Relaxed surfaces of Co19Si8B4 (C2)

Miller indices refer to the conventional cell with roughly a = 9.6 Å, b = 8.6 Å, c = 8.5 Å, beta = 116.0°. A slab's termination, or an adsorbate's site, needn't be the most stable one. Unless it was free, the lattice is the bulk crystal's, which may come from another functional.

A (111) slab with O added as an adsorbate (12 B, 57 Co, 1 O and 24 Si atoms, net moment 40.2 μB), relaxed in RPBE with the first 47 atoms held:
94
Lattice="6.4646 0 0 2.9145 11.8165 0 0 0 25.8166" pbc="T T F"
Si 4.026 4.805 5.883
Si 5.199 8.345 6.029
Co 2.929 8.916 6.016
Co 6.696 1.168 6.115
B 1.401 2.824 6.094
Co 5.938 6.021 6.218
Co 4.705 10.938 6.307
Co 5.961 3.579 6.391
B 2.144 1.226 6.48
Si 7.805 7.307 6.511
Co 3.93 0.278 6.626
Co 1.762 4.829 6.607
Si 8.828 10.907 6.705
Co 3.336 2.84 6.815
Co 3.572 6.885 6.92
Co 6.867 9.584 6.948
Si 5.247 1.82 7.718
Co 1.067 2.522 8.096
Co 4.515 9.327 8.134
B 5.812 11.019 8.063
Co 4.39 5.031 8.198
Co 6.134 7.402 8.227
Si 6.594 4.681 8.3
Co 0.832 0.039 8.442
Co 8.472 8.569 8.575
Co 3.264 1.209 8.825
Co 7.836 11.132 8.889
Si 2.959 3.537 8.988
Co 1.834 6.093 8.95
B 6.521 9.393 9.011
Si 3.981 7.074 9.177
Co 5.678 1.933 9.944
B 7.212 7.659 10.044
Si 3.287 9.867 9.996
Co 5.401 10.91 10.111
Si 1.488 1.473 10.223
Co 5.961 5.911 10.221
Co 1.09 3.933 10.335
Co 5.258 8.447 10.497
Co 3.397 5.141 10.684
Si 4.223 0.365 10.894
Co 7.573 9.64 10.897
Co 2.674 7.675 10.963
Co 3.259 2.639 11.126
Si 5.308 3.812 11.076
B 7.908 5.897 11.115
Co 9.376 11.814 11.122
Si 4.593 6.691 11.932
B 2.16 4.16 12.187
Co 6.84 7.411 12.193
Co 0.896 2.404 12.311
Co 3.696 9.868 12.3
Co 2.494 0.471 12.396
Si 5.889 9.551 12.487
Co 6.65 4.933 12.595
Co 4.867 1.651 12.755
Co 2.539 6.115 12.974
Co 4.159 4.201 13.054
B 2.867 2.44 13.21
Si 2.22 8.453 13.159
Co 7.564 11.003 13.176
Si 0.373 0.09 13.378
Co 4.949 6.872 14.116
B 3.59 0.719 14.235
Si 6.157 2.902 14.18
Co 1.8 3.977 14.287
Si 7.221 6.39 14.413
Co 5.206 10.788 14.38
Co 6.838 8.836 14.521
Co 1.607 1.512 14.715
Co 2.687 10.04 14.864
Co 3.962 2.677 14.992
Si 3.534 5.287 15.097
Co 5.594 0.76 15.195
Co 5.783 4.855 15.217
B 7.172 10.852 15.249
Co 2.547 7.522 15.303
Si 4.622 8.69 15.376
Co 3.189 0.526 16.29
B 7.857 9.066 16.422
Si 3.979 11.409 16.379
Co 6.559 2.977 16.489
Co 6.721 7.311 16.517
Co 1.745 5.262 16.573
Si 2.335 2.833 16.653
Co 5.999 9.905 16.711
Co 4.253 6.648 16.911
Co 8.177 11.072 17.05
Co 4.192 4.112 17.127
Si 4.737 1.815 17.24
Co 3.311 9.17 17.187
B 2.085 7.23 17.377
Si 6.109 5.26 17.483
O 2.986 7.576 18.329

A (111) slab with O added as an adsorbate (12 B, 57 Co, 1 O and 24 Si atoms, net moment 40.3 μB), relaxed in RPBE with the first 46 atoms held:
94
Lattice="6.4646 0 0 2.9145 11.8165 0 0 0 25.8166" pbc="T T F"
Si 6.107 5.255 5.839
Si 4.769 1.786 6.079
B 2.179 7.353 6.116
Co 4.192 4.101 6.177
Co 3.313 9.071 6.152
Co 8.184 10.993 6.283
Co 4.174 6.624 6.411
Si 2.345 2.805 6.633
Co 1.846 5.315 6.615
B 7.846 8.919 6.616
Co 6.019 9.873 6.601
Co 6.578 2.981 6.801
Co 6.696 7.27 6.836
Si 3.991 11.368 6.912
Co 3.204 0.501 7.016
Si 4.657 8.651 7.923
Co 5.597 0.742 8.113
Co 5.795 4.842 8.093
Co 2.587 7.505 8.085
B 7.175 10.852 8.082
Si 3.536 5.246 8.211
Co 3.959 2.664 8.307
Co 2.708 10.04 8.464
Co 1.614 1.501 8.592
Co 6.858 8.845 8.795
Si 7.232 6.384 8.915
Co 5.21 10.776 8.93
Co 1.792 3.974 9.009
B 3.594 0.7 9.075
Si 6.162 2.88 9.113
Co 4.955 6.831 9.197
Si 0.364 0.097 9.944
B 2.881 2.442 10.097
Si 2.233 8.437 10.158
Co 7.569 10.982 10.155
Co 4.164 4.175 10.251
Co 2.552 6.101 10.35
Co 4.852 1.646 10.544
Co 6.642 4.929 10.716
Si 5.886 9.542 10.824
Co 2.489 0.456 10.929
Co 0.888 2.406 11
Co 3.695 9.878 11.016
B 2.156 4.148 11.119
Co 6.845 7.406 11.124
Si 4.597 6.697 11.38
Co 6.441 0.006 12.203
Co 3.256 2.628 12.192
Si 5.311 3.796 12.227
B 7.912 5.886 12.193
Co 2.678 7.673 12.348
Si 4.215 0.374 12.435
Co 7.569 9.628 12.432
Co 3.396 5.13 12.61
Co 5.268 8.442 12.81
Co 1.086 3.918 12.98
Si 1.468 1.465 13.096
Co 5.977 5.901 13.083
Co 5.402 10.893 13.217
B 7.224 7.646 13.265
Si 3.283 9.857 13.325
Co 5.652 1.953 13.454
Si 3.995 7.041 14.119
Si 2.933 3.535 14.333
Co 1.833 6.088 14.331
B 6.522 9.375 14.307
Co 7.82 11.118 14.432
Co 3.247 1.198 14.524
Co 8.478 8.553 14.741
Co 0.852 0.033 14.897
Si 6.609 4.654 15.024
Co 4.419 4.98 15.095
Co 6.137 7.378 15.08
Co 4.515 9.294 15.182
Co 1.082 2.518 15.29
B 5.796 11.01 15.275
Si 5.284 1.726 15.656
B 2.143 1.042 16.435
Co 3.597 6.849 16.369
Co 6.872 9.54 16.367
Co 3.343 2.782 16.498
Co 1.863 4.826 16.572
Si 8.857 10.831 16.553
Co 3.957 0.21 16.73
Si 7.82 7.257 16.769
Co 5.928 3.526 16.984
Co 4.721 10.828 17.049
Co 5.94 5.994 17.098
Co 0.292 1.054 17.251
Si 5.215 8.29 17.291
Co 2.934 8.859 17.304
B 1.558 2.913 17.415
Si 4.027 4.769 17.421
O 0.683 2.611 18.404

A (110) slab (8 B, 38 Co and 16 Si atoms, net moment 25.9 μB), relaxed in RPBE with the first 25 atoms held:
62
Lattice="6.4646 0 0 -2.8394 8.1035 0 0 0 24.9167" pbc="T T F"
B 2.867 0.983 10.084
B 2.154 3.039 10.059
B 1.458 5.101 10.052
B 0.752 7.097 10.078
Co 4.874 0.557 10.841
Co 0.888 1.443 10.833
Co 3.385 4.64 10.848
Co -0.496 5.542 10.847
Si 5.307 3.3 11.177
Si 3.998 7.017 11.152
Co 3.263 2.258 11.751
Co 1.091 3.775 11.762
Co 1.819 6.357 11.806
Co -0.353 7.851 11.788
Si 4.223 0.432 13.115
Si 1.488 1.727 13.113
Co -0.787 2.265 13.111
Si 2.944 4.159 13.122
Si 0.132 5.45 13.121
Co 4.406 5.836 13.13
Co 3.622 8.102 13.121
Co 1.815 6.338 14.438
Co -0.351 7.842 14.441
Co 3.259 2.259 14.488
Co 1.09 3.775 14.478
Co 6.169 0.679 6.842
Si 2.136 6.719 6.992
Si -0.882 7.968 7.023
Si 3.849 2.088 7.054
Si 0.778 3.412 7.054
Co 5.097 3.893 7.128
Co 4.276 6.206 7.149
Co 2.523 4.323 8.249
Co 0.384 5.821 8.187
Co 3.896 0.219 8.318
Co 1.839 1.807 8.304
Si -0.423 1.209 8.948
Si -1.777 5.071 9.019
Co 4.094 2.602 9.339
Co 0.231 3.529 9.339
Co 2.663 6.625 9.317
Co -1.181 7.535 9.329
Si 5.316 3.272 15.061
Si 3.997 7.007 15.093
Co 4.914 0.581 15.366
Co 0.826 1.429 15.37
Co 3.429 4.647 15.378
Co -0.539 5.523 15.375
B 2.856 0.993 16.135
B 1.449 5.076 16.146
B 0.752 7.102 16.127
B 2.16 3.028 16.155
Co 4.168 2.603 16.948
Co 0.151 3.473 16.949
Co 2.747 6.665 16.969
Co -1.266 7.527 16.966
Si 4.68 5.073 17.435
Si 6.098 1.022 17.452
Co 3.873 0.235 17.697
Co 1.857 1.796 17.704
Co 2.45 4.277 17.718
Co 0.456 5.856 17.714

A (110) slab (8 B, 38 Co and 16 Si atoms, net moment 26 μB), relaxed in RPBE with the first 41 atoms held:
62
Lattice="6.4646 0 0 -2.8394 8.1035 0 0 0 24.9167" pbc="T T F"
Co 2.45 4.277 5.948
Co 3.873 0.235 5.969
Co 1.857 1.796 5.963
Co 0.456 5.856 5.953
Si 6.098 1.022 6.215
Si 4.68 5.073 6.232
Co 4.168 2.603 6.718
Co 0.151 3.473 6.718
Co 2.747 6.665 6.697
Co -1.266 7.527 6.701
B 2.856 0.993 7.532
B 2.16 3.028 7.511
B 1.449 5.076 7.521
B 0.752 7.102 7.54
Co 4.914 0.581 8.3
Co 0.826 1.429 8.297
Co 3.429 4.647 8.288
Co -0.539 5.523 8.291
Si 5.316 3.272 8.605
Si 3.997 7.007 8.574
Co 3.259 2.259 9.179
Co 1.09 3.775 9.188
Co 1.815 6.338 9.229
Co -0.351 7.842 9.225
Si 2.944 4.159 10.545
Si 0.132 5.45 10.545
Co 4.406 5.836 10.536
Co 3.622 8.102 10.546
Si 4.223 0.432 10.552
Si 1.488 1.727 10.554
Co -0.787 2.265 10.556
Co 3.263 2.258 11.916
Co 1.091 3.775 11.905
Co 1.819 6.357 11.861
Co -0.353 7.851 11.878
Si 5.307 3.3 12.49
Si 3.998 7.017 12.515
Co 4.874 0.557 12.826
Co 0.888 1.443 12.834
Co 3.385 4.64 12.819
Co -0.496 5.542 12.82
B 2.866 0.997 13.591
B 2.156 3.068 13.629
B 1.447 5.101 13.65
B 0.749 7.08 13.603
Co 4.094 2.609 14.332
Co 0.225 3.532 14.337
Co -1.18 7.539 14.339
Co 2.663 6.626 14.357
Si -0.422 1.205 14.718
Si 4.683 5.078 14.652
Co 3.898 0.225 15.351
Co 1.84 1.808 15.363
Co 2.518 4.323 15.442
Co 0.381 5.828 15.496
Co 5.091 3.905 16.547
Co 4.273 6.217 16.52
Si 3.848 2.097 16.617
Si 0.764 3.388 16.624
Si -0.878 7.972 16.647
Si 2.136 6.734 16.685
Co 6.172 0.705 16.83

A (110) slab with H added as an adsorbate (8 B, 38 Co, 1 H and 16 Si atoms, net moment 25.8 μB), relaxed in RPBE with the first 41 atoms held:
63
Lattice="6.4646 0 0 -2.8394 8.1035 0 0 0 24.9167" pbc="T T F"
Co 2.45 4.277 5.948
Co 3.873 0.235 5.969
Co 1.857 1.796 5.963
Co 0.456 5.856 5.953
Si 6.098 1.022 6.215
Si 4.68 5.073 6.232
Co 4.168 2.603 6.718
Co 0.151 3.473 6.718
Co 2.747 6.665 6.697
Co -1.266 7.527 6.701
B 2.856 0.993 7.532
B 2.16 3.028 7.511
B 1.449 5.076 7.521
B 0.752 7.102 7.54
Co 4.914 0.581 8.3
Co 0.826 1.429 8.297
Co 3.429 4.647 8.288
Co -0.539 5.523 8.291
Si 5.316 3.272 8.605
Si 3.997 7.007 8.574
Co 3.259 2.259 9.179
Co 1.09 3.775 9.188
Co 1.815 6.338 9.229
Co -0.351 7.842 9.225
Si 2.944 4.159 10.545
Si 0.132 5.45 10.545
Co 4.406 5.836 10.536
Co 3.622 8.102 10.546
Si 4.223 0.432 10.552
Si 1.488 1.727 10.554
Co -0.787 2.265 10.556
Co 3.263 2.258 11.916
Co 1.091 3.775 11.905
Co 1.819 6.357 11.861
Co -0.353 7.851 11.878
Si 5.307 3.3 12.49
Si 3.998 7.017 12.515
Co 4.874 0.557 12.826
Co 0.888 1.443 12.834
Co 3.385 4.64 12.819
Co -0.496 5.542 12.82
B 2.869 0.994 13.586
B 2.16 3.069 13.632
B 0.747 7.08 13.605
B 1.447 5.093 13.656
Co 4.102 2.602 14.331
Co 0.217 3.515 14.338
Co -1.188 7.542 14.34
Co 2.671 6.631 14.355
Si -0.409 1.167 14.71
Si 4.675 5.092 14.673
Co 3.888 0.221 15.347
Co 1.861 1.8 15.36
Co 2.486 4.307 15.398
Co 0.405 5.839 15.433
Co -1.365 3.896 16.547
Si 3.897 2.083 16.613
Si 0.747 3.338 16.614
Co 4.267 6.223 16.581
Si -0.914 7.984 16.637
Si 2.148 6.761 16.66
Co 6.147 0.797 16.839
H 4.68 5.026 17.653

A (110) slab with H added as an adsorbate (8 B, 38 Co, 1 H and 16 Si atoms, net moment 25.2 μB), relaxed in RPBE with the first 42 atoms held:
63
Lattice="6.4646 0 0 -2.8394 8.1035 0 0 0 24.9167" pbc="T T F"
Co 6.169 0.679 5.592
Si 2.136 6.719 5.742
Si 3.849 2.088 5.804
Si 0.778 3.412 5.804
Si -0.882 7.968 5.773
Co 5.097 3.893 5.878
Co 4.276 6.206 5.899
Co 0.384 5.821 6.937
Co 2.523 4.323 6.999
Co 3.896 0.219 7.068
Co 1.839 1.807 7.054
Si -0.423 1.209 7.698
Si -1.777 5.071 7.769
Co 4.094 2.602 8.089
Co 0.231 3.529 8.089
Co 2.663 6.625 8.067
Co -1.181 7.535 8.079
B 2.867 0.983 8.834
B 2.154 3.039 8.809
B 1.458 5.101 8.802
B 0.752 7.097 8.828
Co 4.874 0.557 9.591
Co 0.888 1.443 9.583
Co 3.385 4.64 9.598
Co -0.496 5.542 9.597
Si 5.307 3.3 9.927
Si 3.998 7.017 9.902
Co 3.263 2.258 10.501
Co 1.091 3.775 10.512
Co -0.353 7.851 10.538
Co 1.819 6.357 10.556
Si 4.223 0.432 11.865
Si 1.488 1.727 11.863
Co -0.787 2.265 11.861
Si 2.944 4.159 11.872
Si 0.132 5.45 11.871
Co 4.406 5.836 11.88
Co 3.622 8.102 11.871
Co 3.259 2.259 13.238
Co 1.09 3.775 13.228
Co 1.815 6.338 13.188
Co -0.351 7.842 13.191
Si 5.313 3.276 13.808
Si 3.997 7.008 13.846
Co 4.913 0.575 14.117
Co 0.833 1.428 14.119
Co 3.425 4.647 14.129
Co -0.538 5.528 14.125
B 2.858 0.993 14.886
B 2.157 3.029 14.897
B 1.451 5.074 14.897
B 0.754 7.101 14.874
Co 4.176 2.588 15.686
Co 0.146 3.485 15.686
Co 2.74 6.636 15.718
Co -1.261 7.555 15.714
Si 6.104 1.002 16.188
Si 4.676 5.09 16.173
Co 3.88 0.225 16.447
Co 1.835 1.813 16.465
Co 2.481 4.259 16.482
Co 0.447 5.864 16.462
H 2.207 3.013 17.535

A (110) slab with OH added as an adsorbate (8 B, 38 Co, 1 H, 1 O and 16 Si atoms, net moment 23.5 μB), relaxed in RPBE with the first 41 atoms held:
64
Lattice="6.4646 0 0 -2.8394 8.1035 0 0 0 24.9167" pbc="T T F"
Co 2.45 4.277 5.948
Co 3.873 0.235 5.969
Co 1.857 1.796 5.963
Co 0.456 5.856 5.953
Si 6.098 1.022 6.215
Si 4.68 5.073 6.232
Co 4.168 2.603 6.718
Co 0.151 3.473 6.718
Co 2.747 6.665 6.697
Co -1.266 7.527 6.701
B 2.856 0.993 7.532
B 2.16 3.028 7.511
B 1.449 5.076 7.521
B 0.752 7.102 7.54
Co 4.914 0.581 8.3
Co 0.826 1.429 8.297
Co 3.429 4.647 8.288
Co -0.539 5.523 8.291
Si 5.316 3.272 8.605
Si 3.997 7.007 8.574
Co 3.259 2.259 9.179
Co 1.09 3.775 9.188
Co 1.815 6.338 9.229
Co -0.351 7.842 9.225
Si 2.944 4.159 10.545
Si 0.132 5.45 10.545
Co 4.406 5.836 10.536
Co 3.622 8.102 10.546
Si 4.223 0.432 10.552
Si 1.488 1.727 10.554
Co -0.787 2.265 10.556
Co 3.263 2.258 11.916
Co 1.091 3.775 11.905
Co 1.819 6.357 11.861
Co -0.353 7.851 11.878
Si 5.307 3.3 12.49
Si 3.998 7.017 12.515
Co 4.874 0.557 12.826
Co 0.888 1.443 12.834
Co 3.385 4.64 12.819
Co -0.496 5.542 12.82
B 2.866 1.001 13.581
B 2.16 3.063 13.629
B 1.444 5.093 13.649
B 0.751 7.075 13.596
Co 4.105 2.613 14.331
Co 0.211 3.521 14.338
Co 2.674 6.624 14.348
Co -1.186 7.537 14.328
Si -0.401 1.159 14.702
Si 4.671 5.096 14.71
Co 3.902 0.227 15.326
Co 1.86 1.797 15.363
Co 2.475 4.306 15.397
Co 0.403 5.851 15.437
Si 3.921 2.077 16.576
Si 0.727 3.321 16.588
Co 5.089 3.909 16.646
Si 2.154 6.77 16.621
Si -0.909 7.967 16.587
Co 4.264 6.211 16.676
Co 6.151 0.798 16.845
O -1.767 5.045 18.131
H 3.882 4.745 18.567

A (110) slab with OH added as an adsorbate (8 B, 38 Co, 1 H, 1 O and 16 Si atoms, net moment 25.8 μB), relaxed in RPBE with the first 41 atoms held:
64
Lattice="6.4646 0 0 -2.8394 8.1035 0 0 0 24.9167" pbc="T T F"
Co 2.45 4.277 5.948
Co 3.873 0.235 5.969
Co 1.857 1.796 5.963
Co 0.456 5.856 5.953
Si 6.098 1.022 6.215
Si 4.68 5.073 6.232
Co 4.168 2.603 6.718
Co 0.151 3.473 6.718
Co 2.747 6.665 6.697
Co -1.266 7.527 6.701
B 2.856 0.993 7.532
B 2.16 3.028 7.511
B 1.449 5.076 7.521
B 0.752 7.102 7.54
Co 4.914 0.581 8.3
Co 0.826 1.429 8.297
Co 3.429 4.647 8.288
Co -0.539 5.523 8.291
Si 5.316 3.272 8.605
Si 3.997 7.007 8.574
Co 3.259 2.259 9.179
Co 1.09 3.775 9.188
Co 1.815 6.338 9.229
Co -0.351 7.842 9.225
Si 2.944 4.159 10.545
Si 0.132 5.45 10.545
Co 4.406 5.836 10.536
Co 3.622 8.102 10.546
Si 4.223 0.432 10.552
Si 1.488 1.727 10.554
Co -0.787 2.265 10.556
Co 3.263 2.258 11.916
Co 1.091 3.775 11.905
Co 1.819 6.357 11.861
Co -0.353 7.851 11.878
Si 5.307 3.3 12.49
Si 3.998 7.017 12.515
Co 4.874 0.557 12.826
Co 0.888 1.443 12.834
Co 3.385 4.64 12.819
Co -0.496 5.542 12.82
B 2.901 0.991 13.61
B 2.175 3.077 13.627
B 1.443 5.06 13.642
B 0.756 7.114 13.606
Co 4.106 2.595 14.334
Co 0.229 3.496 14.337
Co -1.182 7.557 14.331
Co 2.665 6.634 14.355
Si 4.664 5.115 14.636
Si -0.297 0.849 14.738
Co 1.886 1.854 15.341
Co 0.365 5.813 15.341
Co 3.925 0.193 15.447
Co 2.522 4.351 15.48
Co 4.152 6.359 16.44
Co -1.407 4.02 16.524
Si 1.844 0.011 16.636
Si 3.85 2.172 16.635
Si 0.757 3.505 16.644
Co -0.336 1.47 16.818
Si 1.924 6.489 16.834
O 1.517 6.474 18.473
H 2.286 6.488 19.065

A (110) slab with OH added as an adsorbate (8 B, 38 Co, 1 H, 1 O and 16 Si atoms, net moment 25 μB), relaxed in RPBE with the first 42 atoms held:
64
Lattice="6.4646 0 0 -2.8394 8.1035 0 0 0 24.9167" pbc="T T F"
Co 6.169 0.679 5.592
Si 2.136 6.719 5.742
Si 3.849 2.088 5.804
Si 0.778 3.412 5.804
Si -0.882 7.968 5.773
Co 5.097 3.893 5.878
Co 4.276 6.206 5.899
Co 0.384 5.821 6.937
Co 2.523 4.323 6.999
Co 3.896 0.219 7.068
Co 1.839 1.807 7.054
Si -0.423 1.209 7.698
Si -1.777 5.071 7.769
Co 4.094 2.602 8.089
Co 0.231 3.529 8.089
Co 2.663 6.625 8.067
Co -1.181 7.535 8.079
B 2.867 0.983 8.834
B 2.154 3.039 8.809
B 1.458 5.101 8.802
B 0.752 7.097 8.828
Co 4.874 0.557 9.591
Co 0.888 1.443 9.583
Co 3.385 4.64 9.598
Co -0.496 5.542 9.597
Si 5.307 3.3 9.927
Si 3.998 7.017 9.902
Co 3.263 2.258 10.501
Co 1.091 3.775 10.512
Co -0.353 7.851 10.538
Co 1.819 6.357 10.556
Si 4.223 0.432 11.865
Si 1.488 1.727 11.863
Co -0.787 2.265 11.861
Si 2.944 4.159 11.872
Si 0.132 5.45 11.871
Co 4.406 5.836 11.88
Co 3.622 8.102 11.871
Co 3.259 2.259 13.238
Co 1.09 3.775 13.228
Co 1.815 6.338 13.188
Co -0.351 7.842 13.191
Si 5.3 3.317 13.763
Si 3.994 7.011 13.854
Co 4.914 0.568 14.113
Co 0.844 1.435 14.137
Co 3.414 4.647 14.148
Co -0.536 5.543 14.124
B 2.838 1.026 14.897
B 2.166 3.019 14.902
B 1.46 5.06 14.913
B 0.754 7.104 14.872
Co 4.201 2.582 15.647
Co 0.123 3.486 15.637
Co 2.727 6.635 15.726
Co -1.254 7.57 15.715
Si 6.107 0.999 16.18
Si 4.667 5.091 16.159
Co 3.884 0.233 16.437
Co 1.819 1.839 16.539
Co 2.473 4.234 16.516
Co 0.436 5.867 16.459
O 2.079 3.084 18.021
H 1.22 3.308 18.422

A (110) slab (8 B, 38 Co and 16 Si atoms, net moment 26 μB), relaxed in RPBE with the first 41 atoms held:
62
Lattice="6.4646 0 0 -2.8394 8.1035 0 0 0 24.9167" pbc="T T F"
Co 2.45 4.277 5.948
Co 3.873 0.235 5.969
Co 1.857 1.796 5.963
Co 0.456 5.856 5.953
Si 6.098 1.022 6.215
Si 4.68 5.073 6.232
Co 4.168 2.603 6.718
Co 0.151 3.473 6.718
Co 2.747 6.665 6.697
Co -1.266 7.527 6.701
B 2.856 0.993 7.532
B 2.16 3.028 7.511
B 1.449 5.076 7.521
B 0.752 7.102 7.54
Co 4.914 0.581 8.3
Co 0.826 1.429 8.297
Co 3.429 4.647 8.288
Co -0.539 5.523 8.291
Si 5.316 3.272 8.605
Si 3.997 7.007 8.574
Co 3.259 2.259 9.179
Co 1.09 3.775 9.188
Co 1.815 6.338 9.229
Co -0.351 7.842 9.225
Si 2.944 4.159 10.545
Si 0.132 5.45 10.545
Co 4.406 5.836 10.536
Co 3.622 8.102 10.546
Si 4.223 0.432 10.552
Si 1.488 1.727 10.554
Co -0.787 2.265 10.556
Co 3.263 2.258 11.916
Co 1.091 3.775 11.905
Co 1.819 6.357 11.861
Co -0.353 7.851 11.878
Si 5.307 3.3 12.49
Si 3.998 7.017 12.515
Co 4.874 0.557 12.826
Co 0.888 1.443 12.834
Co 3.385 4.64 12.819
Co -0.496 5.542 12.82
B 2.881 0.992 13.589
B 2.163 3.085 13.633
B 0.752 7.084 13.604
B 1.441 5.072 13.653
Co 4.096 2.595 14.326
Co 0.23 3.517 14.344
Co 2.666 6.624 14.346
Co -1.187 7.539 14.339
Si 6.133 0.923 14.717
Si 4.667 5.105 14.662
Co 1.847 1.815 15.34
Co 3.898 0.234 15.375
Co 0.38 5.822 15.448
Co 2.518 4.31 15.473
Co -1.359 3.914 16.501
Si 3.804 2.161 16.634
Co 4.269 6.25 16.575
Si 2.133 6.754 16.634
Si -0.955 8.053 16.624
Si 0.766 3.383 16.668
Co -0.396 1.246 16.861
